Relaxed structures from a DFT study of an adlayer of NH2 on Si-terminated HfSi(210) (axes b < c < a)

They can include metastable forms and reference structures, such as a clean host or a free molecule. Learned potentials proposed many of the starting structures, and made any amorphous part.

A slab (H28Hf24N14Si24), relaxed in rev-vdW-DF2 with the first 20 atoms held:
90
Lattice="11.48 0 0 -4.7718 9.3161 0 0 0 22.5" pbc="T T F"
Si 0.788 1.233 6
Si 4.815 4.577 6
Si -1.598 5.891 6
Si 2.429 9.235 6
Hf 9.566 1.217 6.156
Hf 3.223 2.393 6.156
Hf 7.18 5.875 6.156
Hf 0.837 7.051 6.156
Hf 6.514 2.595 6.669
Hf 0.172 3.771 6.669
Hf 4.129 7.253 6.669
Hf -2.214 8.428 6.669
Si 4.923 0.411 6.825
Si 8.95 3.754 6.825
Si 2.537 5.069 6.825
Si 6.564 8.412 6.825
Si 2.329 3.303 8.543
Si 7.395 4.618 8.543
Si -0.057 7.961 8.543
Si 5.009 9.276 8.543
Hf 0.757 1.103 8.712
Hf 4.692 4.61 8.716
Hf -1.656 5.775 8.708
Hf 2.312 9.281 8.689
Hf 4.033 1.364 9.204
Hf 6.795 7.193 9.245
Hf 9.151 2.493 9.252
Si 0.054 3.766 9.296
Si 6.484 2.498 9.382
Si 4.109 7.114 9.387
Si -2.308 8.51 9.382
Hf 1.614 5.953 9.477
Si -0.175 2.124 10.995
Si 2.605 7.952 11.023
Si 4.95 3.325 11.119
Si -2.445 6.871 11.068
Hf 2.275 3.247 11.181
Hf -0.096 8.079 11.191
Hf 7.552 4.462 11.324
Hf 5.123 9.089 11.399
Hf -0.871 4.715 11.577
Hf 6.919 1.165 11.733
Hf 4.425 5.897 11.852
Hf 1.713 0.261 11.954
Si 6.915 6.988 12.102
Si 4.287 1.257 12.168
Si 9.236 2.371 12.319
Si 1.298 6.029 12.453
N 7.488 2.908 12.781
N -2.547 5.097 13.034
N -0.158 0.307 13.125
N 4.453 7.739 13.135
N 1.872 2.487 13.171
N 0.684 7.525 13.291
N 2.775 5.563 13.383
H -2.477 6.039 13.421
H -0.47 1.183 13.548
N 0.178 4.9 13.513
H 3.55 8.027 13.527
H 1.378 8.262 13.632
H 0.996 2.29 13.656
H 2.679 4.593 13.706
N 7.098 0.313 13.835
H 2.653 2.363 13.834
H 7.5 3.015 13.798
H 0.76 4.123 13.833
H 9.025 4.425 13.812
N 4.453 1.864 13.921
H 6.22 4.517 13.865
N 5.251 4.845 13.909
N 7.077 7.07 13.916
H 5.144 7.676 13.895
H 6.509 8.93 13.881
N -2.335 8.97 13.925
H 0.026 7.287 14.038
H 5.434 2.101 14.089
N 9.729 2.57 14.096
H 4.685 4.005 14.11
H -3.562 7.65 14.142
H -1.406 8.606 14.132
H 8.051 0.334 14.209
H 2.925 6.166 14.204
H -0.334 5.304 14.304
H 7.235 6.146 14.316
H -0.838 2.92 14.375
H 6.512 0.693 14.586
H 4.202 1.121 14.582
H 9.422 1.837 14.739
H 5.177 5.509 14.688
H 2.087 0.131 14.765

A slab (H30Hf24N15Si24), relaxed in rev-vdW-DF2 with the first 20 atoms held:
93
Lattice="11.48 0 0 -4.7718 9.3161 0 0 0 22.5" pbc="T T F"
Si 0.788 1.233 6
Si 4.815 4.577 6
Si -1.598 5.891 6
Si 2.429 9.235 6
Hf 9.566 1.217 6.156
Hf 3.223 2.393 6.156
Hf 7.18 5.875 6.156
Hf 0.837 7.051 6.156
Hf 6.514 2.595 6.669
Hf 0.172 3.771 6.669
Hf 4.129 7.253 6.669
Hf -2.214 8.428 6.669
Si 4.923 0.411 6.825
Si 8.95 3.754 6.825
Si 2.537 5.069 6.825
Si 6.564 8.412 6.825
Si 2.329 3.303 8.543
Si 7.395 4.618 8.543
Si -0.057 7.961 8.543
Si 5.009 9.276 8.543
Hf 0.734 1.131 8.686
Hf 4.692 4.609 8.736
Hf -1.65 5.787 8.722
Hf 2.309 9.277 8.701
Hf 4.061 1.358 9.183
Hf 9.207 2.492 9.194
Hf 1.665 6.003 9.25
Hf 6.811 7.157 9.184
Si -2.324 8.552 9.33
Si 6.551 2.448 9.388
Si 0.06 3.882 9.366
Si 4.156 7.111 9.385
Si -0.104 2.152 10.98
Si 5.026 3.219 11.001
Si -2.569 6.906 10.964
Si 2.658 7.985 10.976
Hf 7.508 4.499 11.303
Hf -0.125 8.183 11.336
Hf 5.109 9.183 11.314
Hf 2.229 3.548 11.375
Hf 1.617 0.249 11.822
Hf -0.753 4.993 11.807
Hf 4.545 5.813 11.929
Hf 6.958 1.203 11.985
Si 9.352 2.562 12.094
Si 1.76 6.228 12.1
Si 6.86 7.194 12.07
Si 3.912 1.512 12.191
N 11.27 0.33 13.025
N 6.16 4.63 13.024
N 8.901 4.886 13.041
N 0.677 3.866 13.121
N 3.407 4.313 13.095
N -0.779 6.891 13.057
N 0.952 9.066 13.074
N 3.764 9.267 13.066
H 0.49 2.91 13.429
H 5.805 3.749 13.391
H -1.704 7.121 13.422
H 3.339 8.408 13.415
H -0.585 1.181 13.491
H 3.985 3.599 13.542
H -2.941 5.748 13.489
H 1.443 8.3 13.564
H 5.122 0.195 13.784
H 8.772 4.166 13.753
H 2.879 4.757 13.849
H 6.578 5.138 13.809
N 7.355 7.049 13.8
H -0.133 7.057 13.83
H 6.482 8.927 13.755
H 8.95 0.413 13.881
N 4.206 1.792 13.939
N 9.796 2.436 13.877
H 1.137 4.33 13.908
N 1.81 6.504 13.867
N -2.538 9.292 13.861
N 6.928 2.057 14.021
N 4.479 6.655 14.013
H -3.469 7.795 14.101
H 2.806 6.591 14.215
H -1.592 9.242 14.238
H 5.142 2.1 14.263
H -1.174 3.222 14.278
H 4.791 7.571 14.337
H 8.961 2.227 14.433
H 7.193 2.971 14.388
H 6.561 6.933 14.432
H 3.404 2.012 14.524
H 1.157 6.089 14.529
H 1.643 0.4 14.584
H 4.718 5.966 14.734
H 6.992 1.375 14.785

A slab (H30Hf24N15Si24), relaxed in rev-vdW-DF2 with the first 20 atoms held:
93
Lattice="11.48 0 0 -4.7718 9.3161 0 0 0 22.5" pbc="T T F"
Si 0.788 1.233 6
Si 4.815 4.577 6
Si -1.598 5.891 6
Si 2.429 9.235 6
Hf 9.566 1.217 6.156
Hf 3.223 2.393 6.156
Hf 7.18 5.875 6.156
Hf 0.837 7.051 6.156
Hf 6.514 2.595 6.669
Hf 0.172 3.771 6.669
Hf 4.129 7.253 6.669
Hf -2.214 8.428 6.669
Si 4.923 0.411 6.825
Si 8.95 3.754 6.825
Si 2.537 5.069 6.825
Si 6.564 8.412 6.825
Si 2.329 3.303 8.543
Si 7.395 4.618 8.543
Si -0.057 7.961 8.543
Si 5.009 9.276 8.543
Hf 0.758 1.104 8.716
Hf 4.689 4.592 8.707
Hf -1.64 5.77 8.717
Hf 2.326 9.251 8.669
Hf 4.037 1.355 9.155
Hf 9.198 2.516 9.248
Hf 1.657 6.006 9.196
Hf 6.799 7.172 9.291
Si 6.539 2.437 9.358
Si 0.062 3.883 9.394
Si 4.131 7.096 9.366
Si -2.301 8.514 9.38
Si -0.116 2.161 10.972
Si 5.032 3.181 10.98
Si -2.482 6.764 10.992
Si 2.576 7.965 11.008
Hf -0.09 8.024 11.191
Hf 2.305 3.418 11.302
Hf 5.155 9.044 11.339
Hf 7.427 4.381 11.725
Hf 6.932 1.113 11.794
Hf 4.474 5.814 11.791
Hf 1.688 0.267 11.91
Hf -0.725 4.884 12.034
Si 4.243 1.214 12.124
Si 9.398 2.308 12.147
Si 1.738 6.055 12.078
Si 7.068 7.087 12.113
N 1.626 2.244 13.022
N 3.397 4.283 13.016
N -0.656 7.02 13.044
N 11.254 0.205 13.051
N 4.495 7.601 13.064
N 7.063 2.759 13.183
N 8.925 4.863 13.301
N 5.886 5.053 13.283
H 0.709 2.542 13.361
H -1.559 7.302 13.432
H 3.719 8.222 13.361
H -0.344 1.116 13.486
H 3.963 3.547 13.469
H 6.138 2.753 13.626
N 7.002 0.15 13.706
H -2.573 5.785 13.729
H 2.243 2.314 13.834
H 5.501 4.261 13.791
H 2.794 4.656 13.753
N 1.906 6.519 13.839
H 0.045 7.088 13.791
H 5.184 7.582 13.827
H 6.453 8.847 13.823
N 4.501 1.752 13.869
H 7.764 2.688 13.933
N 7.254 7.171 13.915
H 1.92 8.515 13.94
N 9.555 2.234 13.951
H 6.001 5.763 14.003
N -2.39 9.103 13.98
H 8.953 4.175 14.06
N -0.041 4.312 14.052
H -3.446 7.852 14.135
H 5.279 1.159 14.204
H 2.864 6.647 14.169
H -1.115 2.764 14.322
H -1.439 8.923 14.299
H 9.429 1.306 14.357
H 3.692 1.503 14.443
H 0.894 4.087 14.393
H 7.467 6.287 14.37
H 1.379 5.903 14.462
H 7.263 0.634 14.572
H 1.916 0.339 14.709
H -0.549 4.755 14.826

A slab (H30Hf24N15Si24), relaxed in rev-vdW-DF2 with the first 20 atoms held:
93
Lattice="11.48 0 0 -4.7718 9.3161 0 0 0 22.5" pbc="T T F"
Si 0.788 1.233 6
Si 4.815 4.577 6
Si -1.598 5.891 6
Si 2.429 9.235 6
Hf 9.566 1.217 6.156
Hf 3.223 2.393 6.156
Hf 7.18 5.875 6.156
Hf 0.837 7.051 6.156
Hf 6.514 2.595 6.669
Hf 0.172 3.771 6.669
Hf 4.129 7.253 6.669
Hf -2.214 8.428 6.669
Si 4.923 0.411 6.825
Si 8.95 3.754 6.825
Si 2.537 5.069 6.825
Si 6.564 8.412 6.825
Si 2.329 3.303 8.543
Si 7.395 4.618 8.543
Si -0.057 7.961 8.543
Si 5.009 9.276 8.543
Hf 0.736 1.133 8.73
Hf 4.703 4.598 8.717
Hf -1.664 5.797 8.725
Hf 2.314 9.275 8.704
Hf 1.657 6.037 9.089
Hf 4.052 1.354 9.209
Hf 9.2 2.493 9.203
Hf 6.822 7.151 9.207
Si 6.545 2.442 9.406
Si 0.061 3.904 9.381
Si 4.173 7.098 9.369
Si -2.324 8.55 9.396
Si 2.655 7.914 10.947
Si -0.162 2.22 10.994
Si 5.011 3.251 11.005
Si -2.557 6.863 11.031
Hf 7.468 4.472 11.348
Hf 5.115 9.153 11.3
Hf 2.276 3.448 11.363
Hf -0.09 8.078 11.425
Si 1.679 6.018 11.694
Hf 1.632 0.295 11.976
Hf 6.947 1.115 11.993
Si 9.296 2.532 12.106
Hf -0.74 4.996 12.068
Hf 4.418 5.833 12.081
Si 6.846 7.159 12.093
Si 4.149 1.406 12.154
N 6.03 4.556 13.044
N 3.759 9.234 13.017
N 11.212 0.201 13.051
N 1.544 2.276 13.064
N 8.793 4.876 13.109
N 3.217 4.395 13.19
N -0.823 6.959 13.158
N 1.076 8.855 13.175
H 0.613 2.45 13.437
H 5.621 3.695 13.406
H 3.446 8.321 13.365
H 10.842 1.056 13.516
H -1.75 7.13 13.546
H 8.379 5.708 13.573
H 1.668 8.133 13.601
H 3.69 3.646 13.729
H 8.953 0.404 13.813
N 9.764 2.369 13.835
H 8.778 4.14 13.82
H 2.506 4.813 13.795
H 6.42 5.058 13.848
N 7.189 6.972 13.848
H 6.365 8.784 13.76
N 4.224 1.86 13.886
H 2.189 2.328 13.858
H -0.163 6.932 13.942
H 0.482 9.225 13.923
N 6.941 1.973 14.023
N -2.53 9.062 14.033
N -0.009 4.525 14.078
N 4.237 6.684 14.071
H 5.211 1.924 14.22
H -1.076 3.122 14.181
H -3.634 7.698 14.212
H 8.949 2.22 14.434
H 7.113 2.919 14.362
H 0.903 4.195 14.388
H 6.341 6.833 14.407
H -1.631 8.756 14.404
H 3.636 1.262 14.47
H 4.58 7.536 14.516
H 1.759 0.281 14.763
H 7.105 1.315 14.792
H -0.423 5.059 14.848
H 3.926 6.056 14.816

A slab (H30Hf24N15Si24), relaxed in rev-vdW-DF2 with the first 20 atoms held:
93
Lattice="11.48 0 0 -4.7718 9.3161 0 0 0 22.5" pbc="T T F"
Si 0.788 1.233 6
Si 4.815 4.577 6
Si -1.598 5.891 6
Si 2.429 9.235 6
Hf 9.566 1.217 6.156
Hf 3.223 2.393 6.156
Hf 7.18 5.875 6.156
Hf 0.837 7.051 6.156
Hf 6.514 2.595 6.669
Hf 0.172 3.771 6.669
Hf 4.129 7.253 6.669
Hf -2.214 8.428 6.669
Si 4.923 0.411 6.825
Si 8.95 3.754 6.825
Si 2.537 5.069 6.825
Si 6.564 8.412 6.825
Si 2.329 3.303 8.543
Si 7.395 4.618 8.543
Si -0.057 7.961 8.543
Si 5.009 9.276 8.543
Hf 0.759 1.103 8.72
Hf 4.697 4.604 8.698
Hf 2.317 9.255 8.657
Hf -1.64 5.768 8.751
Hf 4.03 1.341 9.158
Hf 9.225 2.514 9.239
Hf 1.657 6.02 9.192
Si 6.541 2.429 9.331
Si 4.11 7.13 9.326
Hf 6.781 7.154 9.31
Si 0.089 3.881 9.39
Si -2.326 8.506 9.414
Si 5.045 3.196 10.948
Si -0.074 2.164 10.988
Si -2.552 6.784 11.043
Si 2.578 7.989 11.007
Hf -0.095 8.036 11.195
Hf 2.363 3.437 11.342
Hf 7.556 4.35 11.401
Hf 5.212 9.021 11.367
Hf 4.438 5.883 11.656
Hf 6.944 1.151 11.778
Hf 1.712 0.29 11.976
Hf -0.688 4.903 11.987
Si 4.258 1.248 12.149
Si 9.409 2.284 12.102
Si 1.757 6.059 12.092
Si 7.068 6.984 12.414
N 3.607 4.339 13.039
N 6.118 5.496 12.975
N -0.645 7.028 13.046
N 11.276 0.231 13.114
N 1.662 2.316 13.077
N 6.93 2.959 13.121
N 8.915 4.86 13.134
N 4.487 7.609 13.074
H 6.487 4.502 13.197
H 3.72 8.253 13.346
H 0.738 2.597 13.415
H -0.343 1.149 13.53
H 5.993 2.81 13.54
H 4.206 3.632 13.491
H -1.551 7.249 13.463
H -2.721 5.758 13.601
N 7.058 0.251 13.718
H 2.991 4.696 13.776
H 0.068 7.089 13.783
N 4.562 1.771 13.892
N 9.473 2.282 13.906
H 2.279 2.386 13.89
H 7.633 2.844 13.867
H 8.904 4.152 13.877
H 5.742 5.721 13.904
N 1.926 6.529 13.85
H 5.14 7.611 13.871
H 6.506 8.888 13.903
N -0.093 4.325 14.045
H 1.956 8.626 13.969
N -2.309 9.171 13.988
H 5.312 1.146 14.231
H 2.882 6.683 14.169
N 7.358 7.228 14.197
H 9.35 1.355 14.316
H -1.197 2.815 14.286
H -1.358 8.943 14.271
H 0.845 4.155 14.413
H -3.343 7.884 14.422
H 3.748 1.612 14.488
H 1.416 5.913 14.488
H 7.326 0.742 14.577
H 2.045 0.428 14.729
H -0.62 4.814 14.778
H 7.34 6.407 14.8

A slab (H32Hf24N16Si24), relaxed in rev-vdW-DF2 with the first 20 atoms held:
96
Lattice="11.48 0 0 -4.7718 9.3161 0 0 0 22.5" pbc="T T F"
Si 0.788 1.233 6
Si 4.815 4.577 6
Si -1.598 5.891 6
Si 2.429 9.235 6
Hf 9.566 1.217 6.156
Hf 3.223 2.393 6.156
Hf 7.18 5.875 6.156
Hf 0.837 7.051 6.156
Hf 6.514 2.595 6.669
Hf 0.172 3.771 6.669
Hf 4.129 7.253 6.669
Hf -2.214 8.428 6.669
Si 4.923 0.411 6.825
Si 8.95 3.754 6.825
Si 2.537 5.069 6.825
Si 6.564 8.412 6.825
Si 2.329 3.303 8.543
Si 7.395 4.618 8.543
Si -0.057 7.961 8.543
Si 5.009 9.276 8.543
Hf 0.737 1.128 8.717
Hf 4.699 4.603 8.712
Hf -1.649 5.786 8.717
Hf 2.313 9.261 8.712
Hf 4.051 1.357 9.204
Hf 9.21 2.494 9.199
Hf 1.666 6.015 9.203
Hf 6.824 7.152 9.199
Si 6.555 2.436 9.375
Si 0.062 3.899 9.374
Si 4.169 7.094 9.375
Si -2.324 8.557 9.374
Si -0.159 2.2 10.977
Si 5.041 3.249 10.973
Si -2.545 6.858 10.978
Si 2.655 7.907 10.973
Hf 2.27 3.484 11.321
Hf 7.5 4.471 11.322
Hf -0.116 8.142 11.321
Hf 5.114 9.129 11.322
Hf 1.634 0.317 11.946
Hf 6.951 1.146 11.94
Hf -0.752 4.975 11.946
Hf 4.565 5.804 11.94
Si 4.123 1.437 12.093
Si 9.308 2.512 12.091
Si 1.737 6.095 12.093
Si 6.922 7.17 12.09
N 1.539 2.308 13.031
N 6.123 4.562 13.031
N -0.847 6.966 13.031
N 3.737 9.22 13.031
N 11.226 0.174 13.063
N 3.341 4.362 13.063
N 8.84 4.832 13.063
N 0.955 9.02 13.063
H 0.602 2.467 13.396
H 5.701 3.71 13.396
H -1.783 7.125 13.397
H 3.315 8.368 13.396
H 10.838 1.026 13.523
H 3.807 3.55 13.523
H 8.452 5.684 13.523
H 1.421 8.208 13.523
H 5.129 0.105 13.788
H 8.918 0.394 13.831
N 4.231 1.917 13.82
N 9.758 2.322 13.82
H 2.178 2.357 13.83
H 8.813 4.109 13.786
H 2.743 4.763 13.788
H 6.533 5.051 13.831
N 1.845 6.574 13.82
H -0.208 7.015 13.83
N 7.372 6.98 13.82
H 6.427 8.767 13.786
N 6.928 1.996 13.993
N -0.071 4.465 13.991
N 4.542 6.654 13.993
N -2.456 9.123 13.99
H 5.225 1.983 14.146
H -1.088 3.087 14.149
H 2.839 6.641 14.146
H -3.474 7.745 14.149
H 0.82 4.116 14.344
H -1.566 8.774 14.343
H 3.64 1.335 14.417
H 8.939 2.18 14.414
H 7.172 2.919 14.35
H 1.254 5.993 14.417
H 6.553 6.838 14.414
H 4.786 7.577 14.351
H 1.844 0.317 14.745
H 7.064 1.31 14.744
H -0.543 4.975 14.745
H 4.677 5.968 14.744

A slab (H32Hf24N16Si24), relaxed in rev-vdW-DF2 with the first 20 atoms held:
96
Lattice="11.48 0 0 -4.7718 9.3161 0 0 0 22.5" pbc="T T F"
Si 0.788 1.233 6
Si 4.815 4.577 6
Si -1.598 5.891 6
Si 2.429 9.235 6
Hf 9.566 1.217 6.156
Hf 3.223 2.393 6.156
Hf 7.18 5.875 6.156
Hf 0.837 7.051 6.156
Hf 6.514 2.595 6.669
Hf 0.172 3.771 6.669
Hf 4.129 7.253 6.669
Hf -2.214 8.428 6.669
Si 4.923 0.411 6.825
Si 8.95 3.754 6.825
Si 2.537 5.069 6.825
Si 6.564 8.412 6.825
Si 2.329 3.303 8.543
Si 7.395 4.618 8.543
Si -0.057 7.961 8.543
Si 5.009 9.276 8.543
Hf 0.772 1.095 8.705
Hf 4.696 4.596 8.671
Hf -1.629 5.754 8.727
Hf 2.32 9.224 8.724
Hf 4.014 1.35 9.153
Hf 9.211 2.506 9.236
Hf 1.662 6.008 9.191
Hf 6.824 7.159 9.193
Si 6.547 2.417 9.363
Si 0.09 3.85 9.371
Si 4.158 7.09 9.358
Si -2.305 8.511 9.386
Si 5.057 3.278 10.923
Si -0.101 2.097 10.97
Si -2.552 6.804 10.99
Si 2.692 7.877 11.045
Hf 2.329 3.375 11.284
Hf 7.532 4.321 11.354
Hf -0.047 8.037 11.384
Hf 5.15 9.011 11.373
Hf 4.528 5.758 11.832
Hf -0.711 4.864 11.901
Hf 1.717 0.224 11.969
Si 4.333 1.328 11.988
Si 9.389 2.291 12.066
Si 1.774 5.955 12.091
Si 6.9 6.9 12.177
Hf 6.987 1.056 12.979
N 1.676 2.201 13.039
N 3.557 4.162 12.974
N 8.914 4.75 13.02
N -0.804 6.811 13.036
N 11.311 0.078 13.074
N 6.747 3.268 13.236
N 0.967 8.715 13.324
N 3.852 8.977 13.318
H 0.736 2.353 13.405
H 3.986 3.317 13.412
H 5.783 3.531 13.447
H -1.755 6.955 13.37
H 10.941 0.928 13.538
H 8.575 5.601 13.503
H 3.567 8.033 13.586
H 8.969 4.02 13.735
H 2.96 4.543 13.716
H 1.426 7.855 13.719
N 4.405 1.728 13.777
N 9.665 2.207 13.83
H 2.318 2.257 13.836
H 6.542 8.667 13.798
N 4.737 6.249 13.934
N 1.943 6.295 13.866
H -0.201 6.779 13.862
N 7.449 6.876 13.882
H 7.298 3.594 14.036
N -0.087 4.268 13.971
H 0.208 8.942 13.967
N -2.347 9.073 14.042
H 9.213 0.008 14.081
H 3.746 1.029 14.186
H -1.15 2.957 14.163
H 2.92 6.349 14.205
H 0.814 3.945 14.321
H -3.447 7.641 14.256
H 5.237 1.775 14.383
H 1.343 5.699 14.439
H 5.196 7.053 14.359
H 8.943 1.909 14.507
H 6.916 6.325 14.549
H -1.65 8.457 14.462
H 4.716 5.495 14.628
H -0.547 4.797 14.722
H 1.914 0.221 14.802
N 7.13 1.275 15.099
H 7.166 0.452 15.704
H 6.887 2.082 15.675

A slab (H32Hf24N16Si24), relaxed in rev-vdW-DF2 with the first 20 atoms held:
96
Lattice="11.48 0 0 -4.7718 9.3161 0 0 0 22.5" pbc="T T F"
Si 0.788 1.233 6
Si 4.815 4.577 6
Si -1.598 5.891 6
Si 2.429 9.235 6
Hf 9.566 1.217 6.156
Hf 3.223 2.393 6.156
Hf 7.18 5.875 6.156
Hf 0.837 7.051 6.156
Hf 6.514 2.595 6.669
Hf 0.172 3.771 6.669
Hf 4.129 7.253 6.669
Hf -2.214 8.428 6.669
Si 4.923 0.411 6.825
Si 8.95 3.754 6.825
Si 2.537 5.069 6.825
Si 6.564 8.412 6.825
Si 2.329 3.303 8.543
Si 7.395 4.618 8.543
Si -0.057 7.961 8.543
Si 5.009 9.276 8.543
Hf 0.764 1.121 8.656
Hf 4.688 4.629 8.679
Hf -1.622 5.779 8.656
Hf 2.302 9.287 8.679
Hf 4.04 1.331 9.176
Hf 1.655 5.989 9.176
Si 6.501 2.455 9.4
Hf 9.176 2.494 9.373
Si 0.06 3.851 9.378
Si 4.115 7.113 9.4
Hf 6.79 7.152 9.373
Si -2.326 8.509 9.378
Si 4.956 3.372 10.936
Si 2.57 8.03 10.936
Si -0.045 2.052 10.957
Si -2.431 6.71 10.957
Hf 2.217 3.52 11.31
Hf 7.411 4.503 11.28
Hf -0.168 8.178 11.31
Hf 5.025 9.161 11.28
Hf 1.685 0.18 11.937
Hf -0.7 4.838 11.938
Hf 6.773 1.275 12.116
Si 4.008 1.573 12.065
Si 9.372 2.411 12.111
Hf 4.387 5.933 12.116
Si 1.623 6.231 12.066
Si 6.987 7.069 12.111
N 6.726 3.278 13.012
N 3.452 4.184 13.009
N 4.34 7.936 13.012
N 1.066 8.842 13.009
N 0.811 3.748 13.066
N -1.574 8.406 13.066
N 10.08 1.081 13.181
N 7.694 5.739 13.181
H 5.816 3.614 13.327
H 3.431 8.272 13.328
H 0.588 2.811 13.421
N 9.525 3.596 13.441
H -1.798 7.47 13.421
N 7.139 8.255 13.441
H 3.978 3.434 13.495
H 1.593 8.092 13.495
H -0.473 1.326 13.587
H -2.859 5.983 13.587
H 8.789 4.244 13.717
H 6.403 8.902 13.717
H 7.319 3.34 13.841
H 2.88 4.588 13.754
H 4.934 7.998 13.841
H 0.494 9.246 13.754
H 9.354 0.901 13.899
N 1.447 1.236 13.924
N 4.372 1.79 13.861
H 1.159 4.268 13.877
H 6.968 5.559 13.899
N -0.939 5.894 13.925
N 1.986 6.447 13.861
H -1.227 8.927 13.877
N 7.428 1.097 14.23
H 1.959 2.074 14.205
H -1.368 3.33 14.235
N 5.042 5.755 14.23
H -0.427 6.732 14.206
H -3.754 7.988 14.235
H 5.315 1.711 14.268
H 2.929 6.368 14.269
H 3.658 1.411 14.488
H 1.272 6.069 14.488
H 7.335 0.252 14.799
H 1.429 0.628 14.752
H 7.784 1.833 14.847
H 4.95 4.909 14.799
H -0.958 5.285 14.752
H 5.398 6.491 14.847
